Relaxed surfaces of Ti6CN (P-31c)

Miller indices refer to the conventional cell with roughly a = 5.2 Å, c = 9.8 Å. A slab's termination, or an adsorbate's site, needn't be the most stable one. Unless it was free, the lattice is the bulk crystal's, which may come from another functional.

A (2-1-12) slab (8 C, 8 N and 48 Ti atoms), relaxed in r2SCAN with the first 32 atoms held:
64
Lattice="8.9681 0 0 0 11.0134 0 0 0 22.9256" pbc="T T F"
Ti 1.441 3.331 9.646
Ti 4.53 3.337 9.635
Ti 3.043 8.838 9.646
Ti 8.922 8.844 9.635
Ti 7.481 3.293 9.717
Ti 5.971 8.8 9.717
N 0 1.855 9.863
N 4.484 7.362 9.863
Ti 1.487 0.417 10.01
Ti 2.997 5.924 10.01
Ti 4.438 0.374 10.092
Ti 7.527 0.38 10.08
Ti 0.046 5.881 10.092
Ti 5.925 5.887 10.08
C 5.979 4 11.006
C 7.473 9.507 11.006
Ti 0.046 2.12 11.92
Ti 5.925 2.114 11.931
Ti 4.438 7.627 11.92
Ti 7.527 7.621 11.931
Ti 2.997 2.076 12.002
Ti 1.487 7.583 12.002
N 4.484 0.638 12.148
N 0 6.145 12.148
Ti 7.481 4.707 12.295
Ti 5.971 10.214 12.295
Ti 1.441 4.67 12.365
Ti 4.53 4.664 12.377
Ti 3.043 10.176 12.365
Ti 8.922 10.17 12.377
C 1.495 2.783 13.291
C 2.989 8.29 13.291
N 4.513 3.117 7.439
N 8.939 8.623 7.439
Ti 3.025 4.522 7.526
Ti 5.922 4.572 7.518
Ti 8.95 4.619 7.523
Ti 1.459 10.028 7.526
Ti 4.502 10.125 7.523
Ti 7.53 10.079 7.518
Ti 3.11 1.631 7.852
Ti 8.912 1.616 7.88
Ti 5.895 1.651 7.888
Ti 1.374 7.137 7.852
Ti 4.54 7.123 7.88
Ti 7.557 7.158 7.888
C 1.509 5.238 8.714
C 2.975 10.745 8.714
Ti 7.474 1.155 14.124
Ti 5.979 6.662 14.124
Ti 4.478 0.637 14.162
Ti 1.361 0.85 14.171
Ti 0.006 6.143 14.162
Ti 3.123 6.357 14.171
Ti 3.435 3.312 14.319
Ti 1.049 8.819 14.319
C 5.601 2.22 14.4
C 7.851 7.726 14.4
N 4.639 5.065 14.546
N 8.813 10.571 14.546
Ti 0.265 3.399 14.689
Ti 6.279 3.999 14.664
Ti 4.219 8.906 14.689
Ti 7.173 9.506 14.664

A (2-1-12) slab (8 C, 8 N and 48 Ti atoms), relaxed in r2SCAN with the first 40 atoms held:
64
Lattice="8.9681 0 0 0 11.0134 0 0 0 22.9256" pbc="T T F"
N 4.513 3.117 6.189
N 8.939 8.623 6.189
Ti 3.025 4.522 6.276
Ti 5.922 4.572 6.268
Ti 8.95 4.619 6.273
Ti 1.459 10.028 6.276
Ti 4.502 10.125 6.273
Ti 7.53 10.079 6.268
Ti 3.11 1.631 6.602
Ti 8.912 1.616 6.63
Ti 5.895 1.651 6.638
Ti 1.374 7.137 6.602
Ti 4.54 7.123 6.63
Ti 7.557 7.158 6.638
C 1.509 5.238 7.464
C 2.975 10.745 7.464
Ti 1.441 3.331 8.396
Ti 4.53 3.337 8.385
Ti 3.043 8.838 8.396
Ti 8.922 8.844 8.385
Ti 7.481 3.293 8.467
Ti 5.971 8.8 8.467
N 0 1.855 8.613
N 4.484 7.362 8.613
Ti 1.487 0.417 8.76
Ti 4.438 0.374 8.842
Ti 7.527 0.38 8.83
Ti 0.046 5.881 8.842
Ti 2.997 5.924 8.76
Ti 5.925 5.887 8.83
C 5.979 4 9.756
C 7.473 9.507 9.756
Ti 0.046 2.12 10.67
Ti 5.925 2.114 10.681
Ti 4.438 7.627 10.67
Ti 7.527 7.621 10.681
Ti 2.997 2.076 10.752
Ti 1.487 7.583 10.752
N 4.484 0.638 10.898
N 0 6.145 10.898
Ti 7.547 4.658 10.993
Ti 5.905 10.164 10.993
Ti 1.592 4.684 11.117
Ti 4.654 4.816 11.134
Ti 2.892 10.191 11.117
Ti 8.798 10.322 11.134
C 1.636 2.797 12.099
C 2.848 8.304 12.099
Ti 4.476 0.633 12.897
Ti 1.335 0.861 12.943
Ti 7.466 1.21 12.919
Ti 0.008 6.139 12.897
Ti 3.149 6.368 12.943
Ti 5.986 6.717 12.919
C 5.586 2.243 13.139
Ti 3.561 3.352 13.06
C 7.866 7.75 13.139
Ti 0.924 8.859 13.06
N 4.713 5.105 13.329
N 8.739 10.611 13.329
Ti 0.347 3.432 13.447
Ti 6.353 4.011 13.372
Ti 4.137 8.939 13.447
Ti 7.099 9.518 13.372

A (2-1-12) slab (8 C, 8 N and 48 Ti atoms), relaxed in r2SCAN with the first 34 atoms held:
64
Lattice="8.9681 0 0 0 11.0134 0 0 0 22.9256" pbc="T T F"
Ti 0.265 3.399 6.986
Ti 6.279 3.999 7.012
Ti 4.219 8.906 6.986
Ti 7.173 9.506 7.012
N 4.639 5.065 7.13
N 8.813 10.571 7.13
C 5.601 2.22 7.275
C 7.851 7.726 7.275
Ti 3.435 3.312 7.356
Ti 1.049 8.819 7.356
Ti 4.478 0.637 7.514
Ti 1.361 0.85 7.504
Ti 0.006 6.143 7.514
Ti 3.123 6.357 7.504
Ti 7.474 1.155 7.552
Ti 5.979 6.662 7.552
C 1.495 2.783 8.385
C 2.989 8.29 8.385
Ti 1.441 4.67 9.31
Ti 4.53 4.664 9.299
Ti 3.043 10.176 9.31
Ti 8.922 10.17 9.299
Ti 7.481 4.707 9.381
Ti 5.971 10.214 9.381
N 4.484 0.638 9.527
N 0 6.145 9.527
Ti 2.997 2.076 9.674
Ti 5.925 2.114 9.744
Ti 1.487 7.583 9.674
Ti 7.527 7.621 9.744
Ti 0.046 2.12 9.756
Ti 4.438 7.627 9.756
C 5.979 4 10.67
C 7.473 9.507 10.67
Ti 4.445 0.375 11.582
Ti 7.519 0.366 11.639
Ti 0.039 5.882 11.582
Ti 5.933 5.873 11.639
Ti 1.505 0.402 11.657
Ti 2.979 5.909 11.657
N 8.957 1.832 11.793
N 4.495 7.338 11.793
Ti 4.547 3.305 12.023
Ti 7.471 3.305 12.008
Ti 5.982 8.812 12.008
Ti 8.905 8.812 12.023
Ti 1.438 3.313 12.055
Ti 3.046 8.82 12.055
C 1.502 5.229 12.962
C 2.982 10.736 12.962
Ti 3.107 1.621 13.822
Ti 5.893 1.636 13.801
Ti 8.922 1.609 13.79
Ti 1.377 7.128 13.822
Ti 4.53 7.116 13.79
Ti 7.56 7.142 13.801
Ti 3.03 4.51 14.139
Ti 1.454 10.017 14.139
N 4.511 3.101 14.237
Ti 5.916 4.553 14.171
Ti 8.953 4.609 14.164
N 8.941 8.607 14.237
Ti 4.5 10.115 14.164
Ti 7.536 10.06 14.171

A (2-1-12) slab with H added as an adsorbate (8 C, 1 H, 8 N and 48 Ti atoms), relaxed in r2SCAN with the first 34 atoms held:
65
Lattice="8.9681 0 0 0 11.0134 0 0 0 22.9256" pbc="T T F"
Ti 0.265 3.399 6.986
Ti 6.279 3.999 7.012
Ti 4.219 8.906 6.986
Ti 7.173 9.506 7.012
N 4.639 5.065 7.13
N 8.813 10.571 7.13
C 5.601 2.22 7.275
C 7.851 7.726 7.275
Ti 3.435 3.312 7.356
Ti 1.049 8.819 7.356
Ti 4.478 0.637 7.514
Ti 1.361 0.85 7.504
Ti 0.006 6.143 7.514
Ti 3.123 6.357 7.504
Ti 7.474 1.155 7.552
Ti 5.979 6.662 7.552
C 1.495 2.783 8.385
C 2.989 8.29 8.385
Ti 1.441 4.67 9.31
Ti 4.53 4.664 9.299
Ti 3.043 10.176 9.31
Ti 8.922 10.17 9.299
Ti 7.481 4.707 9.381
Ti 5.971 10.214 9.381
N 4.484 0.638 9.527
N 0 6.145 9.527
Ti 2.997 2.076 9.674
Ti 5.925 2.114 9.744
Ti 1.487 7.583 9.674
Ti 7.527 7.621 9.744
Ti 0.046 2.12 9.756
Ti 4.438 7.627 9.756
C 5.979 4 10.67
C 7.473 9.507 10.67
Ti 4.45 0.38 11.582
Ti 7.525 0.363 11.637
Ti 0.017 5.886 11.584
Ti 1.507 0.407 11.652
Ti 2.975 5.923 11.65
Ti 5.932 5.863 11.651
N 8.964 1.833 11.796
N 4.503 7.347 11.797
Ti 1.447 3.314 12.048
Ti 4.547 3.306 12.022
Ti 7.471 3.294 11.999
Ti 3.049 8.833 12.044
Ti 5.994 8.817 12.026
Ti 8.903 8.806 12.026
C 1.497 5.223 12.955
C 2.982 10.745 12.958
Ti 3.11 1.629 13.821
Ti 5.895 1.631 13.798
Ti 8.924 1.616 13.791
Ti 1.391 7.135 13.807
Ti 4.482 7.132 13.784
Ti 7.583 7.125 13.881
Ti 3.039 4.53 14.128
Ti 1.452 10.019 14.129
N 4.52 3.123 14.23
Ti 5.962 4.52 14.175
Ti 8.954 4.617 14.163
N 8.945 8.606 14.246
Ti 7.522 10.04 14.171
Ti 4.483 10.115 14.178
H 7.422 5.52 15.046

A (2-1-12) slab with H added as an adsorbate (8 C, 1 H, 8 N and 48 Ti atoms), relaxed in r2SCAN with the first 34 atoms held:
65
Lattice="8.9681 0 0 0 11.0134 0 0 0 22.9256" pbc="T T F"
Ti 0.265 3.399 6.986
Ti 6.279 3.999 7.012
Ti 4.219 8.906 6.986
Ti 7.173 9.506 7.012
N 4.639 5.065 7.13
N 8.813 10.571 7.13
C 5.601 2.22 7.275
C 7.851 7.726 7.275
Ti 3.435 3.312 7.356
Ti 1.049 8.819 7.356
Ti 4.478 0.637 7.514
Ti 1.361 0.85 7.504
Ti 0.006 6.143 7.514
Ti 3.123 6.357 7.504
Ti 7.474 1.155 7.552
Ti 5.979 6.662 7.552
C 1.495 2.783 8.385
C 2.989 8.29 8.385
Ti 1.441 4.67 9.31
Ti 4.53 4.664 9.299
Ti 3.043 10.176 9.31
Ti 8.922 10.17 9.299
Ti 7.481 4.707 9.381
Ti 5.971 10.214 9.381
N 4.484 0.638 9.527
N 0 6.145 9.527
Ti 2.997 2.076 9.674
Ti 5.925 2.114 9.744
Ti 1.487 7.583 9.674
Ti 7.527 7.621 9.744
Ti 0.046 2.12 9.756
Ti 4.438 7.627 9.756
C 5.979 4 10.67
C 7.473 9.507 10.67
Ti 4.446 0.375 11.585
Ti 7.516 0.367 11.642
Ti 0.024 5.887 11.582
Ti 5.938 5.879 11.606
Ti 1.505 0.399 11.654
Ti 2.985 5.912 11.659
N 8.96 1.831 11.793
N 4.488 7.342 11.805
Ti 1.438 3.315 12.046
Ti 4.54 3.313 12.019
Ti 7.474 3.306 12.012
Ti 5.979 8.809 11.998
Ti 8.899 8.804 12.026
Ti 3.04 8.819 12.057
C 1.498 5.236 12.962
C 2.977 10.734 12.966
Ti 3.111 1.62 13.821
Ti 8.928 1.598 13.79
Ti 5.898 1.655 13.804
Ti 1.359 7.126 13.836
Ti 4.604 7.091 13.804
Ti 7.509 7.143 13.874
Ti 3.016 4.497 14.133
Ti 1.44 10.017 14.133
N 4.513 3.114 14.232
Ti 0.007 4.581 14.153
Ti 5.874 4.62 14.192
N 8.924 8.598 14.236
Ti 4.501 10.117 14.162
Ti 7.523 10.055 14.166
H 6.051 6.398 14.981

A (2-1-12) slab with H added as an adsorbate (8 C, 1 H, 8 N and 48 Ti atoms), relaxed in r2SCAN with the first 40 atoms held:
65
Lattice="8.9681 0 0 0 11.0134 0 0 0 22.9256" pbc="T T F"
N 4.513 3.117 6.189
N 8.939 8.623 6.189
Ti 3.025 4.522 6.276
Ti 5.922 4.572 6.268
Ti 8.95 4.619 6.273
Ti 1.459 10.028 6.276
Ti 4.502 10.125 6.273
Ti 7.53 10.079 6.268
Ti 3.11 1.631 6.602
Ti 8.912 1.616 6.63
Ti 5.895 1.651 6.638
Ti 1.374 7.137 6.602
Ti 4.54 7.123 6.63
Ti 7.557 7.158 6.638
C 1.509 5.238 7.464
C 2.975 10.745 7.464
Ti 1.441 3.331 8.396
Ti 4.53 3.337 8.385
Ti 3.043 8.838 8.396
Ti 8.922 8.844 8.385
Ti 7.481 3.293 8.467
Ti 5.971 8.8 8.467
N 0 1.855 8.613
N 4.484 7.362 8.613
Ti 1.487 0.417 8.76
Ti 4.438 0.374 8.842
Ti 7.527 0.38 8.83
Ti 0.046 5.881 8.842
Ti 2.997 5.924 8.76
Ti 5.925 5.887 8.83
C 5.979 4 9.756
C 7.473 9.507 9.756
Ti 0.046 2.12 10.67
Ti 5.925 2.114 10.681
Ti 4.438 7.627 10.67
Ti 7.527 7.621 10.681
Ti 2.997 2.076 10.752
Ti 1.487 7.583 10.752
N 4.484 0.638 10.898
N 0 6.145 10.898
Ti 7.549 4.66 11.016
Ti 5.903 10.16 10.983
Ti 1.59 4.69 11.117
Ti 4.659 4.812 11.143
Ti 2.881 10.201 11.111
Ti 8.779 10.346 11.143
C 1.644 2.803 12.104
C 2.844 8.315 12.09
Ti 4.485 0.62 12.894
Ti 1.329 0.866 12.942
Ti 0.032 6.179 12.888
Ti 3.146 6.375 12.936
Ti 5.994 6.703 12.926
Ti 7.463 1.291 13.005
C 5.496 2.29 13.026
Ti 3.532 3.381 13.061
Ti 0.912 8.881 13.052
C 7.86 7.77 13.154
N 4.708 5.118 13.345
N 8.715 10.645 13.329
Ti 0.308 3.45 13.413
Ti 6.34 3.982 13.434
Ti 4.122 8.94 13.449
Ti 7.081 9.544 13.369
H 7.687 2.803 14.275

A (2-1-12) slab (8 C, 8 N and 48 Ti atoms), relaxed in HSE06+D4 with the first 34 atoms held:
64
Lattice="8.9681 0 0 0 11.0134 0 0 0 22.9256" pbc="T T F"
Ti 0.265 3.399 6.986
Ti 6.279 3.999 7.012
Ti 4.219 8.906 6.986
Ti 7.173 9.506 7.012
N 4.639 5.065 7.13
N 8.813 10.571 7.13
C 5.601 2.22 7.275
C 7.851 7.726 7.275
Ti 3.435 3.312 7.356
Ti 1.049 8.819 7.356
Ti 4.478 0.637 7.514
Ti 1.361 0.85 7.504
Ti 0.006 6.143 7.514
Ti 3.123 6.357 7.504
Ti 7.474 1.155 7.552
Ti 5.979 6.662 7.552
C 1.495 2.783 8.385
C 2.989 8.29 8.385
Ti 1.441 4.67 9.31
Ti 4.53 4.664 9.299
Ti 3.043 10.176 9.31
Ti 8.922 10.17 9.299
Ti 7.481 4.707 9.381
Ti 5.971 10.214 9.381
N 4.484 0.638 9.527
N 0 6.145 9.527
Ti 2.997 2.076 9.674
Ti 5.925 2.114 9.744
Ti 1.487 7.583 9.674
Ti 7.527 7.621 9.744
Ti 0.046 2.12 9.756
Ti 4.438 7.627 9.756
C 5.979 4 10.67
C 7.473 9.507 10.67
Ti 1.508 0.409 11.612
Ti 4.444 0.359 11.558
Ti 7.529 0.37 11.592
Ti 0.041 5.866 11.558
Ti 2.976 5.916 11.612
Ti 5.923 5.877 11.592
N 8.954 1.834 11.769
N 4.498 7.341 11.769
Ti 1.423 3.321 12.031
Ti 4.541 3.322 11.978
Ti 7.467 3.307 11.983
Ti 3.061 8.828 12.031
Ti 5.985 8.814 11.983
Ti 8.911 8.829 11.978
C 1.516 5.235 12.922
C 2.968 10.741 12.922
Ti 3.115 1.623 13.747
Ti 5.873 1.642 13.735
Ti 8.897 1.594 13.728
Ti 1.369 7.13 13.747
Ti 4.555 7.101 13.728
Ti 7.579 7.149 13.735
Ti 3.027 4.511 14.076
Ti 5.907 4.562 14.11
Ti 8.946 4.641 14.096
Ti 1.457 10.017 14.076
Ti 4.507 10.148 14.096
Ti 7.545 10.069 14.11
N 4.502 3.11 14.165
N 8.95 8.617 14.165

A (2-1-12) slab with H added as an adsorbate (8 C, 1 H, 8 N and 48 Ti atoms), relaxed in HSE06+D4 with the first 34 atoms held:
65
Lattice="8.9681 0 0 0 11.0134 0 0 0 22.9256" pbc="T T F"
Ti 0.265 3.399 6.986
Ti 6.279 3.999 7.012
Ti 4.219 8.906 6.986
Ti 7.173 9.506 7.012
N 4.639 5.065 7.13
N 8.813 10.571 7.13
C 5.601 2.22 7.275
C 7.851 7.726 7.275
Ti 3.435 3.312 7.356
Ti 1.049 8.819 7.356
Ti 4.478 0.637 7.514
Ti 1.361 0.85 7.504
Ti 0.006 6.143 7.514
Ti 3.123 6.357 7.504
Ti 7.474 1.155 7.552
Ti 5.979 6.662 7.552
C 1.495 2.783 8.385
C 2.989 8.29 8.385
Ti 1.441 4.67 9.31
Ti 4.53 4.664 9.299
Ti 3.043 10.176 9.31
Ti 8.922 10.17 9.299
Ti 7.481 4.707 9.381
Ti 5.971 10.214 9.381
N 4.484 0.638 9.527
N 0 6.145 9.527
Ti 2.997 2.076 9.674
Ti 5.925 2.114 9.744
Ti 1.487 7.583 9.674
Ti 7.527 7.621 9.744
Ti 0.046 2.12 9.756
Ti 4.438 7.627 9.756
C 5.979 4 10.67
C 7.473 9.507 10.67
Ti 1.51 0.415 11.605
Ti 4.446 0.366 11.558
Ti 7.535 0.373 11.582
Ti 0.017 5.872 11.558
Ti 2.97 5.928 11.603
Ti 5.923 5.868 11.598
N 8.963 1.838 11.77
N 4.504 7.35 11.774
Ti 1.433 3.324 12.019
Ti 4.544 3.316 11.976
Ti 7.47 3.296 11.97
Ti 3.063 8.844 12.021
Ti 5.999 8.822 11.999
Ti 8.912 8.823 11.977
C 1.506 5.233 12.919
C 2.966 10.755 12.92
Ti 5.883 1.631 13.726
Ti 8.903 1.604 13.725
Ti 1.382 7.141 13.731
Ti 4.5 7.111 13.714
Ti 3.118 1.635 13.75
Ti 7.604 7.133 13.797
Ti 3.042 4.535 14.057
Ti 5.962 4.517 14.104
Ti 8.956 4.638 14.09
Ti 1.455 10.022 14.066
Ti 7.537 10.048 14.102
Ti 4.492 10.147 14.105
N 4.518 3.138 14.159
N 8.953 8.614 14.175
H 7.42 5.531 14.961

A (2-1-12) slab (10 C, 10 N and 60 Ti atoms), relaxed in r2SCAN:
80
Lattice="8.9681 0 0 0 11.0134 0 0 0 26.1246" pbc="T T F"
Ti 1.806 2.864 8.269
N 0.176 1.755 8.366
Ti 4.809 3.284 8.358
N 4.399 7.311 8.355
Ti 3.014 8.763 8.426
Ti 8.89 8.954 8.368
C 1.122 4.67 8.469
Ti 5.9 8.739 8.459
Ti 8.05 3.539 8.647
Ti 7.605 0.466 8.73
Ti 4.372 0.344 8.794
Ti 2.995 5.811 8.764
Ti 5.847 5.897 8.779
Ti 8.864 6.203 8.79
Ti 1.43 0.198 8.899
C 6.178 3.991 9.607
C 7.396 9.552 9.604
Ti 6.034 2.069 10.527
Ti 0.137 2.01 10.571
Ti 3.079 2.081 10.604
Ti 4.379 7.567 10.561
Ti 1.462 7.674 10.575
Ti 7.447 7.671 10.617
N 4.534 0.62 10.79
Ti 1.312 4.595 10.758
N 8.945 6.228 10.815
Ti 4.595 4.604 10.97
Ti 7.479 4.752 11.025
Ti 3.08 10.148 10.995
Ti 5.971 10.19 10.971
Ti 8.845 10.157 11.029
C 1.541 2.793 11.891
C 2.958 8.262 11.94
Ti 1.464 0.878 12.814
Ti 4.556 0.927 12.83
Ti 3.027 6.376 12.838
Ti 7.505 0.876 12.932
Ti 8.911 6.406 12.857
Ti 5.976 6.349 12.956
N 4.484 4.928 13.062
N 0 10.435 13.062
Ti 2.992 3.507 13.168
Ti 1.463 8.98 13.193
Ti 0.057 3.45 13.267
Ti 5.941 3.48 13.287
Ti 4.412 8.929 13.295
Ti 7.504 8.978 13.31
C 6.01 1.594 14.185
C 7.427 7.063 14.233
Ti 1.489 5.104 15.1
Ti 0.124 10.713 15.096
Ti 5.888 10.722 15.129
Ti 4.373 5.252 15.155
Ti 2.997 10.68 15.153
N 0.023 3.628 15.31
N 4.434 9.236 15.335
Ti 7.656 5.261 15.366
Ti 1.521 2.185 15.508
Ti 7.506 2.182 15.55
Ti 5.889 7.775 15.52
Ti 4.589 2.289 15.564
Ti 2.934 7.787 15.597
Ti 8.831 7.846 15.554
C 1.572 0.304 16.521
C 2.79 5.865 16.518
Ti 7.538 9.658 17.226
Ti 0.104 3.653 17.335
Ti 3.121 3.959 17.346
Ti 4.596 9.512 17.331
Ti 5.973 4.045 17.361
Ti 1.363 9.39 17.395
Ti 0.918 6.317 17.478
Ti 3.068 1.117 17.666
Ti 5.954 1.093 17.698
C 7.846 5.186 17.655
Ti 0.078 0.902 17.757
N 4.569 2.545 17.77
Ti 4.159 6.572 17.766
N 8.793 8.101 17.759
Ti 7.162 6.992 17.855

A (2-1-12) slab (10 C, 10 N and 60 Ti atoms), relaxed in r2SCAN with the first 32 atoms held:
80
Lattice="8.9681 0 0 0 11.0134 0 0 0 25.2105" pbc="T T F"
C 5.979 4 11.006
C 7.473 9.507 11.006
Ti 0.046 2.12 11.92
Ti 5.925 2.114 11.931
Ti 4.438 7.627 11.92
Ti 7.527 7.621 11.931
Ti 2.997 2.076 12.002
Ti 1.487 7.583 12.002
N 4.484 0.638 12.148
N 0 6.145 12.148
Ti 7.481 4.707 12.295
Ti 5.971 10.214 12.295
Ti 1.441 4.67 12.365
Ti 4.53 4.664 12.377
Ti 3.043 10.176 12.365
Ti 8.922 10.17 12.377
C 1.495 2.783 13.291
C 2.989 8.29 13.291
Ti 1.441 0.897 14.216
Ti 4.53 0.903 14.205
Ti 3.043 6.403 14.216
Ti 8.922 6.409 14.205
Ti 7.481 0.859 14.286
Ti 5.971 6.366 14.286
N 4.484 4.928 14.433
N 0 10.435 14.433
Ti 2.997 3.49 14.58
Ti 1.487 8.997 14.58
Ti 0.046 3.446 14.662
Ti 5.925 3.453 14.65
Ti 4.438 8.953 14.662
Ti 7.527 8.959 14.65
N 4.511 3.102 7.434
N 8.941 8.609 7.434
Ti 3.032 4.512 7.53
Ti 5.915 4.559 7.502
Ti 8.956 4.608 7.513
Ti 1.452 10.018 7.53
Ti 4.496 10.114 7.513
Ti 7.537 10.066 7.502
Ti 3.109 1.624 7.855
Ti 5.891 1.641 7.873
Ti 8.918 1.606 7.887
Ti 1.375 7.13 7.855
Ti 4.534 7.113 7.887
Ti 7.561 7.147 7.873
C 1.51 5.23 8.711
C 2.974 10.737 8.711
Ti 1.443 3.312 9.617
Ti 4.555 3.316 9.647
Ti 3.041 8.819 9.617
Ti 8.897 8.823 9.647
Ti 7.476 3.313 9.666
Ti 5.976 8.82 9.666
N 8.956 1.839 9.885
N 4.496 7.346 9.885
Ti 1.504 0.411 10.024
Ti 7.517 0.366 10.038
Ti 2.98 5.918 10.024
Ti 5.935 5.873 10.038
Ti 4.438 0.368 10.09
Ti 0.046 5.875 10.09
C 6.097 1.553 15.626
C 7.355 7.06 15.626
Ti 1.486 5.447 16.41
Ti 2.998 10.953 16.41
Ti 4.47 4.912 16.45
Ti 7.607 5.122 16.461
Ti 0.014 10.419 16.45
Ti 5.845 10.629 16.461
Ti 7.98 2.08 16.623
Ti 5.472 7.587 16.623
C 1.12 0.998 16.696
C 3.364 6.505 16.696
N 0.173 3.847 16.84
N 4.311 9.354 16.84
Ti 4.772 2.173 16.947
Ti 1.815 2.781 16.939
Ti 8.681 7.679 16.947
Ti 2.669 8.287 16.939

A (11-22) slab (10 C, 10 N and 60 Ti atoms), relaxed in r2SCAN:
80
Lattice="8.9681 0 0 0 11.0134 0 0 0 26.1246" pbc="T T F"
N 0.031 0.205 8.24
Ti 0.031 2.086 8.308
C 7.419 3.399 8.271
C 5.964 8.813 8.299
Ti 4.499 7.421 8.37
Ti 3.035 1.803 8.5
Ti 5.966 1.937 8.487
Ti 1.511 7.253 8.466
Ti 7.492 7.426 8.456
Ti 8.841 4.896 8.748
Ti 1.56 10.206 8.733
Ti 7.38 10.286 8.74
Ti 2.962 4.784 8.776
Ti 6.017 4.807 8.788
Ti 4.585 10.357 8.756
N 4.501 1.202 9.682
N 8.961 6.715 9.676
Ti 7.566 3.114 10.543
Ti 1.494 3.096 10.592
Ti 4.433 3.079 10.592
Ti 0.047 8.554 10.6
Ti 2.999 8.604 10.634
Ti 5.889 8.594 10.553
Ti 0.059 0.636 10.824
C 2.972 4.586 10.809
C 1.485 10.087 10.779
Ti 3.01 0.522 10.937
Ti 1.471 6.032 10.949
Ti 4.402 6.119 10.949
Ti 5.942 0.567 10.991
Ti 7.499 6.084 10.987
N 0.008 2.419 11.901
N 4.494 7.952 11.936
Ti 3.034 4.29 12.876
Ti 5.962 4.339 12.912
Ti 8.909 4.265 12.85
Ti 1.425 9.841 12.867
Ti 4.526 9.8 12.859
Ti 7.506 9.866 12.948
C 5.981 0.289 13.062
C 7.481 5.796 13.062
Ti 7.506 1.727 13.176
Ti 3.034 7.302 13.249
Ti 5.962 7.253 13.212
Ti 1.425 1.751 13.257
Ti 4.526 1.792 13.265
Ti 8.909 7.327 13.274
N 4.494 3.64 14.189
N 0.008 9.173 14.224
Ti 5.942 0.011 15.133
Ti 7.499 5.508 15.137
Ti 3.01 0.056 15.188
Ti 4.402 5.473 15.176
Ti 1.471 5.56 15.176
C 1.485 1.505 15.345
C 2.972 7.006 15.316
Ti 0.059 10.956 15.3
Ti 0.047 3.039 15.525
Ti 2.999 2.989 15.49
Ti 1.494 8.496 15.532
Ti 4.433 8.513 15.532
Ti 5.889 2.998 15.571
Ti 7.566 8.478 15.581
N 8.961 4.877 16.449
N 4.501 10.39 16.443
Ti 2.962 6.809 17.349
Ti 6.017 6.785 17.337
Ti 4.585 1.235 17.368
Ti 7.38 1.306 17.385
Ti 1.56 1.386 17.392
Ti 8.841 6.696 17.376
Ti 5.966 9.655 17.638
Ti 3.035 9.789 17.625
Ti 7.492 4.166 17.668
Ti 1.511 4.339 17.658
C 5.964 2.779 17.825
Ti 4.499 4.171 17.754
Ti 0.031 9.507 17.816
N 0.031 0.374 17.884
C 7.419 8.193 17.853

A (11-21) slab (10 C, 10 N and 60 Ti atoms), relaxed in r2SCAN with the first 32 atoms held:
80
Lattice="8.9681 0 0 -4.484 10.0593 0 0 0 26.7464" pbc="T T F"
Ti 1.487 5.077 11.102
Ti -1.441 5.097 11.179
Ti 4.438 5.1 11.192
N 0 1.333 11.266
Ti 0.046 7.624 11.34
Ti -3.043 7.627 11.353
Ti 2.997 7.648 11.43
C 1.495 9.044 11.891
Ti 1.441 0.401 12.43
Ti 4.53 0.404 12.443
Ti 7.481 0.38 12.353
N 4.484 6.695 12.517
Ti -0.046 2.927 12.591
Ti 3.043 2.931 12.603
Ti 5.971 2.951 12.68
C -1.495 4.347 13.142
Ti 5.971 5.743 13.604
Ti -0.046 5.767 13.694
Ti 3.043 5.763 13.681
N 4.484 1.999 13.768
Ti 4.53 8.29 13.842
Ti -1.487 8.314 13.931
Ti 1.441 8.294 13.854
C -2.989 9.71 14.393
Ti 2.997 1.046 14.855
Ti 0.046 1.07 14.944
Ti 5.925 1.067 14.932
N 0 7.362 15.018
Ti -1.441 3.597 15.105
Ti 4.438 3.594 15.093
Ti 1.487 3.618 15.182
C 2.989 5.013 15.644
Ti -3.058 9.119 7.486
Ti 0.116 9.1 7.536
Ti 2.98 9.237 7.594
Ti 2.952 1.369 7.741
Ti -0.044 1.601 7.667
Ti 5.954 1.563 7.769
C 7.461 2.984 7.932
N 4.46 5.271 8.291
Ti 2.955 4.224 8.652
Ti 6.062 4.32 8.696
Ti -0.114 4.401 8.713
N 4.465 0.598 8.802
Ti 4.407 7.068 8.881
Ti -1.475 6.993 9.03
Ti 1.486 6.982 8.962
C -2.995 8.364 9.368
Ti -1.493 9.709 9.895
Ti 1.453 9.762 9.941
Ti 4.554 9.812 9.929
N 0.019 6.011 9.992
Ti 4.412 2.194 10.106
Ti 7.547 2.244 10.073
Ti 1.47 2.266 10.134
C 2.986 3.663 10.628
Ti 1.489 6.425 16.142
Ti -1.39 6.412 16.218
Ti 4.452 6.471 16.175
N 0.018 2.68 16.299
Ti 0.028 8.952 16.391
Ti 3.012 8.999 16.396
Ti -2.998 9.062 16.365
C 3.018 0.316 16.901
C 6.004 0.284 16.894
Ti 7.532 1.644 17.26
Ti 1.523 1.722 17.283
Ti 4.527 1.629 17.431
N 4.51 8.072 17.463
Ti -0.09 4.282 17.575
Ti 2.96 4.448 17.627
Ti 6.078 4.398 17.617
N 4.479 3.454 18.018
C -1.451 5.717 18.365
Ti -2.945 7.158 18.5
Ti 0.039 7.061 18.623
Ti 3.033 7.266 18.574
Ti -1.449 9.568 18.767
Ti 1.569 9.611 18.803
Ti 4.511 9.605 18.775
